Relaxed structures from a DFT study of HCl adsorbed on Co(0001)

They can include metastable forms and reference structures, such as a clean host or a free molecule. Learned potentials proposed many of the starting structures, and made any amorphous part.

A slab (ClCo64H, net moment 103.9 μB), relaxed in rev-vdW-DF2 with the first 32 atoms held:
66
Lattice="9.913 0 0 -4.9565 8.5849 0 0 0 22.5" pbc="T T F"
Co 0 1.431 6
Co 2.478 1.431 6
Co 4.957 1.431 6
Co 7.435 1.431 6
Co -1.239 3.577 6
Co 1.239 3.577 6
Co 3.717 3.577 6
Co 6.196 3.577 6
Co -2.478 5.723 6
Co 0 5.723 6
Co 2.478 5.723 6
Co 4.957 5.723 6
Co -3.717 7.87 6
Co -1.239 7.87 6
Co 1.239 7.87 6
Co 3.717 7.87 6
Co 1.239 0.715 8.001
Co 3.717 0.715 8.001
Co 6.196 0.715 8.001
Co 8.674 0.715 8.001
Co 0 2.862 8.001
Co 2.478 2.862 8.001
Co 4.957 2.862 8.001
Co 7.435 2.862 8.001
Co -1.239 5.008 8.001
Co 1.239 5.008 8.001
Co 3.717 5.008 8.001
Co 6.196 5.008 8.001
Co -2.478 7.154 8.001
Co 0 7.154 8.001
Co 2.478 7.154 8.001
Co 4.957 7.154 8.001
Co 2.49 1.423 10.034
Co 4.967 1.425 10.04
Co 7.444 1.425 10.037
Co 1.24 3.565 10.05
Co 3.729 3.573 10.037
Co 6.207 3.573 10.039
Co -2.469 5.716 10.04
Co 0.009 5.719 10.034
Co 2.491 5.717 10.037
Co 4.967 5.718 10.042
Co -3.708 7.863 10.039
Co -1.229 7.864 10.04
Co 1.25 7.864 10.04
Co 3.729 7.863 10.038
Co 0.01 1.436 10.054
Co -1.22 3.566 10.055
Co 1.255 0.7 11.972
Co 3.726 0.711 11.983
Co 6.201 0.71 11.983
Co 8.672 0.699 11.971
Co 2.503 2.859 11.965
Co 4.963 2.858 11.984
Co 7.427 2.856 11.972
Co -1.237 5.017 11.973
Co 1.256 5.017 11.964
Co 3.724 5.004 11.986
Co 6.202 5.004 11.984
Co 2.486 7.149 11.983
Co 4.963 7.148 11.983
Co -2.471 7.15 11.982
Co 0.008 7.151 11.982
Co 0.006 2.857 12.055
Cl 0.094 2.906 14.69
H 1.21 3.58 14.697

A slab (ClCo64H, net moment 103.9 μB), relaxed in rev-vdW-DF2 with the first 32 atoms held:
66
Lattice="9.913 0 0 -4.9565 8.5849 0 0 0 22.5" pbc="T T F"
Co 0 1.431 6
Co 2.478 1.431 6
Co 4.957 1.431 6
Co 7.435 1.431 6
Co -1.239 3.577 6
Co 1.239 3.577 6
Co 3.717 3.577 6
Co 6.196 3.577 6
Co -2.478 5.723 6
Co 0 5.723 6
Co 2.478 5.723 6
Co 4.957 5.723 6
Co -3.717 7.87 6
Co -1.239 7.87 6
Co 1.239 7.87 6
Co 3.717 7.87 6
Co 1.239 0.715 8.001
Co 3.717 0.715 8.001
Co 6.196 0.715 8.001
Co 8.674 0.715 8.001
Co 0 2.862 8.001
Co 2.478 2.862 8.001
Co 4.957 2.862 8.001
Co 7.435 2.862 8.001
Co -1.239 5.008 8.001
Co 1.239 5.008 8.001
Co 3.717 5.008 8.001
Co 6.196 5.008 8.001
Co -2.478 7.154 8.001
Co 0 7.154 8.001
Co 2.478 7.154 8.001
Co 4.957 7.154 8.001
Co 2.49 1.427 10.036
Co 4.968 1.426 10.039
Co -1.229 3.573 10.037
Co 1.25 3.57 10.039
Co 3.728 3.571 10.042
Co 6.205 3.57 10.039
Co -2.468 5.718 10.041
Co 0.01 5.717 10.04
Co 2.49 5.717 10.039
Co 4.966 5.715 10.036
Co -3.705 7.862 10.034
Co -1.229 7.863 10.041
Co 1.248 7.863 10.037
Co 0 1.42 10.051
Co 7.454 1.42 10.055
Co 3.727 7.875 10.051
Co 1.264 0.709 11.964
Co 3.724 0.711 11.984
Co 6.188 0.711 11.972
Co 0.014 2.868 11.972
Co 2.487 2.857 11.982
Co 4.963 2.858 11.985
Co 7.435 2.87 11.973
Co -1.232 5.006 11.983
Co 1.247 5.003 11.982
Co 3.726 5.003 11.982
Co 6.203 5.004 11.984
Co -2.471 7.15 11.987
Co 0.005 7.149 11.983
Co 2.48 7.138 11.972
Co 4.975 7.135 11.964
Co 8.682 0.711 12.055
Cl 8.785 0.649 14.686
H -4.955 8.583 14.668

A slab (ClCo64H, net moment 103.9 μB), relaxed in rev-vdW-DF2 with the first 32 atoms held:
66
Lattice="9.913 0 0 -4.9565 8.5849 0 0 0 22.5" pbc="T T F"
Co 0 1.431 6
Co 2.478 1.431 6
Co 4.957 1.431 6
Co 7.435 1.431 6
Co -1.239 3.577 6
Co 1.239 3.577 6
Co 3.717 3.577 6
Co 6.196 3.577 6
Co -2.478 5.723 6
Co 0 5.723 6
Co 2.478 5.723 6
Co 4.957 5.723 6
Co -3.717 7.87 6
Co -1.239 7.87 6
Co 1.239 7.87 6
Co 3.717 7.87 6
Co 1.239 0.715 8.001
Co 3.717 0.715 8.001
Co 6.196 0.715 8.001
Co 8.674 0.715 8.001
Co 0 2.862 8.001
Co 2.478 2.862 8.001
Co 4.957 2.862 8.001
Co 7.435 2.862 8.001
Co -1.239 5.008 8.001
Co 1.239 5.008 8.001
Co 3.717 5.008 8.001
Co 6.196 5.008 8.001
Co -2.478 7.154 8.001
Co 0 7.154 8.001
Co 2.478 7.154 8.001
Co 4.957 7.154 8.001
Co 0.01 1.425 10.04
Co 2.49 1.425 10.039
Co 4.966 1.423 10.036
Co 7.445 1.425 10.041
Co -1.229 3.571 10.041
Co 1.248 3.571 10.037
Co 6.208 3.57 10.034
Co -2.467 5.719 10.036
Co 0.011 5.719 10.039
Co -3.706 7.863 10.039
Co -1.229 7.864 10.042
Co 1.248 7.862 10.039
Co 3.727 7.865 10.037
Co 3.727 3.583 10.052
Co 2.497 5.712 10.055
Co 4.957 5.712 10.052
Co 1.247 0.711 11.982
Co 3.726 0.711 11.982
Co 6.203 0.712 11.984
Co 8.681 0.714 11.982
Co 2.48 2.846 11.972
Co 4.974 2.843 11.965
Co 0.005 2.857 11.982
Co 7.442 2.858 11.987
Co -1.232 5.004 11.984
Co 1.231 5.003 11.972
Co 6.221 5.002 11.964
Co -2.47 7.15 11.982
Co 0.007 7.15 11.985
Co 2.478 7.163 11.972
Co 4.971 7.161 11.972
Co 3.726 5.004 12.056
H 4.934 4.312 14.709
Cl 3.806 4.965 14.682

A slab (ClCo64H, net moment 103.9 μB), relaxed in rev-vdW-DF2 with the first 32 atoms held:
66
Lattice="9.913 0 0 -4.9565 8.5849 0 0 0 22.5" pbc="T T F"
Co 0 1.431 6
Co 2.478 1.431 6
Co 4.957 1.431 6
Co 7.435 1.431 6
Co -1.239 3.577 6
Co 1.239 3.577 6
Co 3.717 3.577 6
Co 6.196 3.577 6
Co -2.478 5.723 6
Co 0 5.723 6
Co 2.478 5.723 6
Co 4.957 5.723 6
Co -3.717 7.87 6
Co -1.239 7.87 6
Co 1.239 7.87 6
Co 3.717 7.87 6
Co 1.239 0.715 8.001
Co 3.717 0.715 8.001
Co 6.196 0.715 8.001
Co 8.674 0.715 8.001
Co 0 2.862 8.001
Co 2.478 2.862 8.001
Co 4.957 2.862 8.001
Co 7.435 2.862 8.001
Co -1.239 5.008 8.001
Co 1.239 5.008 8.001
Co 3.717 5.008 8.001
Co 6.196 5.008 8.001
Co -2.478 7.154 8.001
Co 0 7.154 8.001
Co 2.478 7.154 8.001
Co 4.957 7.154 8.001
Co 0.009 1.423 10.039
Co 2.488 1.426 10.037
Co 4.968 1.424 10.038
Co 7.445 1.424 10.042
Co -1.23 3.569 10.037
Co 1.249 3.571 10.04
Co 3.728 3.571 10.04
Co 6.207 3.569 10.037
Co -2.468 5.728 10.05
Co 0.013 5.717 10.034
Co 2.488 5.717 10.04
Co 4.964 5.718 10.034
Co 1.249 7.865 10.039
Co 3.728 7.865 10.04
Co -3.698 7.858 10.055
Co -1.238 7.858 10.054
Co 1.24 0.725 11.972
Co 3.73 0.725 11.971
Co 6.204 0.713 11.983
Co 8.68 0.712 11.984
Co 0.006 2.858 11.984
Co 2.486 2.86 11.983
Co 4.965 2.858 11.983
Co 7.442 2.858 11.986
Co -1.225 4.988 11.965
Co 1.247 5.002 11.983
Co 3.724 5.002 11.982
Co 6.196 4.988 11.964
Co 0.021 7.148 11.973
Co 2.485 7.149 11.982
Co 4.95 7.148 11.973
Co -2.472 7.15 12.055
H -2.501 5.746 14.705
Cl -2.474 7.05 14.694
